Relaxed structures: P63/mmc Hf(10-10) on Pmc21 AlGaN2(010) [wurtzite (10-10)]

5 cells of Hf(10-10) on 5 of AlGaN2(010), with [2-423] along [201]; the film is strained by +2.1% and −2.1% in the plane and +0.4% along its normal. The learned potential PET-MAD placed the film on the substrate, for up to three pairs of terminations. DFT then relaxed up to 6 Å on each side of the interface, with the rest of the substrate held and the rest of the film rigid, and the same atoms of each slab alone.

The interface (Al40Ga40Hf50N80), relaxed in r2SCAN+rVV10:
210
Lattice="-6.2829 5.0877 0 -3.1415 -10.1755 0 0 0 48" pbc="T T F"
N -3.141 -8.211 7.205
N -6.283 -3.123 7.205
N -3.141 -3.123 7.205
N -6.283 1.965 7.205
N -3.141 1.965 7.205
Ga -3.142 -10.006 7.418
Ga -6.283 -4.918 7.418
Ga -3.142 -4.918 7.418
Ga -6.283 0.17 7.418
Ga -3.142 0.17 7.418
Al -4.711 -7.644 7.967
Al -7.853 -2.557 7.967
Al -4.711 -2.557 7.967
Al -1.57 -2.557 7.967
Al -4.711 2.531 7.967
N -7.853 -5.753 8.073
N -4.712 -5.753 8.073
N -7.853 -0.666 8.073
N -4.712 -0.666 8.073
N -1.57 -0.666 8.073
N -4.713 -8.281 9.809
N -7.854 -3.193 9.809
N -4.713 -3.193 9.809
N -1.571 -3.193 9.809
N -4.713 1.895 9.809
Al -7.854 -5.076 9.893
Al -4.712 -5.076 9.893
Al -1.571 -5.076 9.893
Al -4.712 0.012 9.893
Al -1.571 0.012 9.893
Ga -3.142 -7.645 10.736
N -6.283 -5.677 10.718
N -3.142 -5.677 10.718
Ga -6.283 -2.557 10.736
Ga -3.142 -2.557 10.736
N -6.283 -0.589 10.718
N -3.142 -0.589 10.718
Ga -6.283 2.53 10.736
Ga -3.142 2.53 10.736
N -6.283 4.499 10.718
Ga -3.142 -10.173 12.576
N -3.142 -8.212 12.605
Ga -6.283 -5.086 12.576
Ga -3.142 -5.086 12.576
N -6.283 -3.124 12.605
N -3.142 -3.124 12.605
Ga -6.283 0.002 12.576
Ga -3.141 0.002 12.576
N -6.283 1.963 12.605
N -3.142 1.963 12.605
Al -4.712 -7.631 13.477
N -7.854 -5.743 13.515
N -4.712 -5.743 13.515
Al -7.854 -2.544 13.477
Al -4.712 -2.544 13.477
Al -1.571 -2.544 13.477
N -7.854 -0.655 13.515
N -4.712 -0.655 13.515
N -1.571 -0.655 13.515
Al -4.712 2.544 13.477
N -4.712 -8.287 15.242
N -7.854 -3.199 15.242
N -4.712 -3.199 15.242
N -1.571 -3.199 15.242
N -4.712 1.889 15.242
Al -7.854 -5.088 15.28
Al -4.712 -5.088 15.28
Al -1.571 -5.088 15.28
Al -4.712 0 15.28
Al -1.571 0 15.28
Ga -6.283 -7.629 16.181
Ga -3.141 -7.629 16.181
N -6.283 -5.668 16.152
N -3.141 -5.668 16.152
Ga -6.283 -2.542 16.181
Ga -3.142 -2.542 16.181
N -6.283 -0.58 16.152
N -3.142 -0.58 16.152
Ga -6.283 2.546 16.181
N -6.283 4.507 16.152
Ga -3.142 -10.173 18.011
N -3.142 -8.212 18.04
Ga -6.283 -5.086 18.011
Ga -3.142 -5.086 18.011
N -6.283 -3.124 18.04
N -3.142 -3.124 18.04
Ga -6.283 0.002 18.011
Ga -3.141 0.002 18.011
N -6.283 1.963 18.04
N -3.142 1.963 18.04
Al -4.712 -7.631 18.912
N -7.854 -5.743 18.95
N -4.712 -5.743 18.95
Al -7.854 -2.544 18.912
Al -4.712 -2.544 18.912
Al -1.571 -2.544 18.912
N -7.854 -0.655 18.95
N -4.712 -0.655 18.95
N -1.571 -0.655 18.95
Al -4.712 2.544 18.912
N -4.712 -8.287 20.677
Al -7.854 -5.088 20.715
Al -4.712 -5.088 20.715
Al -1.571 -5.088 20.715
N -7.854 -3.199 20.677
N -4.712 -3.199 20.677
N -1.571 -3.199 20.677
Al -4.712 0 20.715
Al -1.571 0 20.715
N -4.712 1.889 20.677
Ga -6.283 -7.629 21.616
Ga -3.141 -7.629 21.616
N -6.283 -5.668 21.587
N -3.141 -5.668 21.587
Ga -6.283 -2.542 21.616
Ga -3.142 -2.542 21.616
N -6.283 -0.58 21.587
N -3.142 -0.58 21.587
Ga -6.283 2.546 21.616
N -6.283 4.507 21.587
Ga -6.26 -5.074 23.442
Ga -6.31 0.001 23.438
Ga -3.174 -0.003 23.429
N -3.155 1.953 23.447
N -3.129 -8.21 23.476
Ga -9.411 -5.08 23.456
Ga -3.135 -5.084 23.454
N -6.256 -3.123 23.47
N -3.16 -3.13 23.479
N -6.277 1.959 23.453
Al -4.73 -7.645 24.32
Al -7.825 -2.543 24.341
Al -1.568 -2.531 24.29
N -1.593 -0.653 24.324
Al -4.706 2.567 24.326
N -4.689 -5.76 24.399
N -7.813 -5.736 24.37
Al -4.714 -2.575 24.429
N -4.762 -0.668 24.37
N -7.864 -0.648 24.444
N -4.806 -8.302 26.044
N -7.721 -3.251 26.047
N -1.527 -3.164 26.031
Al -1.708 0.004 26.077
Al -4.813 0.104 26.067
N -4.741 1.971 26.093
Al -4.635 -5.235 26.196
Al -7.704 -5.147 26.161
Al -1.575 -5.058 26.219
N -4.671 -3.305 26.234
N -3.298 -0.562 26.918
N -6.313 4.706 26.864
Ga -3.097 -8.231 27.006
Ga -2.992 -2.503 27.048
Ga -6.329 2.694 27.051
N -6.169 -5.719 27.206
N -6.27 -0.469 27.213
Ga -3.153 2.395 27.239
Ga -6.362 -2.604 27.266
N -3.072 -5.502 27.399
Hf -4.383 -4.073 28.7
Hf -4.525 -0.924 28.701
Hf -6.269 4.895 28.973
Hf -7.71 -0.138 29.15
Hf -3.595 -7.103 29.247
Hf -6.534 -5.975 29.413
Hf -5.33 1.969 29.412
Hf -7.197 -3.065 30.024
Hf -2.005 -2.296 29.992
Hf -2.626 0.927 30.023
Hf -3.911 -5.442 31.464
Hf -5.364 0.315 31.604
Hf -4.569 -2.565 31.713
Hf -3.368 -8.723 31.795
Hf -5.793 3.615 31.762
Hf -6.178 -7.651 32.524
Hf -6.774 -4.573 32.65
Hf -7.503 -1.585 32.621
Hf -1.72 -3.55 32.671
Hf -2.412 -0.544 32.66
Hf -3.642 -7.156 34.445
Hf -9.296 -5.121 34.445
Hf -4.27 -4.104 34.445
Hf -4.898 -1.051 34.445
Hf -5.527 2.002 34.445
Hf -6.471 -6.138 35.409
Hf -7.1 -3.085 35.409
Hf -2.073 -2.067 35.409
Hf -7.728 -0.032 35.409
Hf -2.702 0.985 35.409
Hf -3.334 -8.681 37.206
Hf -3.962 -5.628 37.206
Hf -4.591 -2.576 37.206
Hf -5.219 0.477 37.206
Hf -5.847 3.53 37.206
Hf -6.159 -7.662 38.19
Hf -6.787 -4.609 38.19
Hf -1.761 -3.592 38.19
Hf -7.415 -1.557 38.19
Hf -2.389 -0.539 38.19
Hf -3.645 -7.158 39.943
Hf -9.299 -5.123 39.943
Hf -4.273 -4.105 39.943
Hf -4.901 -1.053 39.943
Hf -5.529 2 39.943
Hf -6.478 -6.139 40.852
Hf -7.107 -3.086 40.852
Hf -2.08 -2.069 40.852
Hf -7.735 -0.034 40.852
Hf -2.709 0.984 40.852

The strained slab of P63/mmc Hf(10-10) alone (Hf50), relaxed in r2SCAN+rVV10:
50
Lattice="-6.2829 5.0877 0 -3.1415 -10.1755 0 0 0 25.6" pbc="T T F"
Hf -3.799 -7.288 6.912
Hf -4.428 -4.237 6.913
Hf -5.056 -1.185 6.912
Hf -5.685 1.87 6.912
Hf -6.313 4.92 6.912
Hf -6.619 -6.271 7.798
Hf -7.247 -3.219 7.799
Hf -2.22 -2.201 7.799
Hf -7.875 -0.166 7.799
Hf -2.849 0.852 7.799
Hf -3.478 -8.815 9.536
Hf -4.107 -5.762 9.537
Hf -4.734 -2.709 9.537
Hf -5.363 0.343 9.537
Hf -5.991 3.396 9.538
Hf -6.932 -4.744 10.528
Hf -1.906 -3.726 10.528
Hf -7.561 -1.691 10.527
Hf -2.534 -0.673 10.528
Hf -3.163 2.379 10.528
Hf -3.79 -7.29 12.321
Hf -4.418 -4.237 12.321
Hf -5.047 -1.184 12.321
Hf -5.675 1.868 12.321
Hf -6.303 4.921 12.321
Hf -6.62 -6.271 13.285
Hf -7.248 -3.219 13.285
Hf -2.222 -2.201 13.285
Hf -7.876 -0.166 13.285
Hf -2.85 0.852 13.285
Hf -3.482 -8.815 15.082
Hf -4.111 -5.762 15.082
Hf -4.739 -2.709 15.082
Hf -5.367 0.343 15.082
Hf -5.995 3.396 15.082
Hf -6.935 -4.743 16.066
Hf -1.909 -3.726 16.066
Hf -7.564 -1.691 16.066
Hf -2.537 -0.673 16.066
Hf -3.166 2.38 16.066
Hf -3.793 -7.292 17.819
Hf -4.421 -4.239 17.819
Hf -5.05 -1.186 17.819
Hf -5.678 1.866 17.819
Hf -6.306 4.919 17.819
Hf -6.627 -6.273 18.728
Hf -7.255 -3.22 18.728
Hf -2.229 -2.202 18.728
Hf -7.883 -0.167 18.728
Hf -2.857 0.85 18.728
